Computed properties of Ta3V7FeAl (P3m1)

Ta3V7FeAl was built from Ta3Mn7FeAl (P3m1; itself a constructed crystal) by replacing Mn by V.

r2SCAN: meta-GGA DFT (our DFT code), gave the structure
HSE06: hybrid DFT (our DFT code), at the r2SCAN geometry
SevenNet-0: machine-learned potential, relaxed for itself
SOGGA: plane-wave DFT (VASP), relaxed for itself

Computing times, on virtual CPUs of a shared AMD EPYC server
Method | k-points | One run
r2SCAN (our DFT code) | 8×8×4 | 89 s on 1 CPU
r2SCAN (VASP) | 8×8×4 | not given
SOGGA (VASP) | 8×8×4 | not given
r2SCAN (our DFT code, second run) | 8×8×4 | 62 s on 1 CPU
HSE06 (our DFT code) | 8×8×4 | 78 s on 8 CPUs
SevenNet-0 | n/a | under 1 s on 1 CPU
One run is the wall time to compute the 12-atom cell from scratch, at fixed geometry with those k-points, plus any analysis of its bands, orbitals and charges, which differs between methods.

The properties listed below are for a state with no moment on Fe. HSE06 tends to make a metal's bands too wide and its moments too large, so a GGA is often nearer to measurement. SOGGA is a GGA for solids, which keeps the gradient expansion to second order. The density of states is a broadened average over interpolated bands, and can be 20% or more from the value at the Fermi level itself.

The crystal is trigonal, P3m1 (No. 156), with a = 5.011 Å, c = 7.948 Å. Its sites are Al 1b (1/3, 2/3, 0.875); V 1c (2/3, 1/3, 0.446), 3d (0.0032, 0.5016, 0.185), 3d (0.3282, 0.1641, 0.698); Fe 1c (2/3, 1/3, 0.941); Ta 1a (0, 0, 0.000), 1a (0, 0, 0.378), 1b (1/3, 2/3, 0.502).

Formation energy (eV/atom): r2SCAN gives −0.102, SevenNet-0 gives −0.144, SOGGA gives −0.138
Volume per atom (Å³): r2SCAN gives 14.40, SevenNet-0 gives 14.75, SOGGA gives 14.07
Bulk modulus (GPa): SevenNet-0 gives 212
Density of states within 0.4 eV of E_F (states/eV per atom): r2SCAN gives 0.95, HSE06 gives 0.72, SOGGA gives 0.99

It has no band gap in r2SCAN, and the states at the Fermi level are mainly V d. It has none in HSE06 either.

At 0 K, SevenNet-0 finds no imaginary vibration in a supercell of 48 atoms.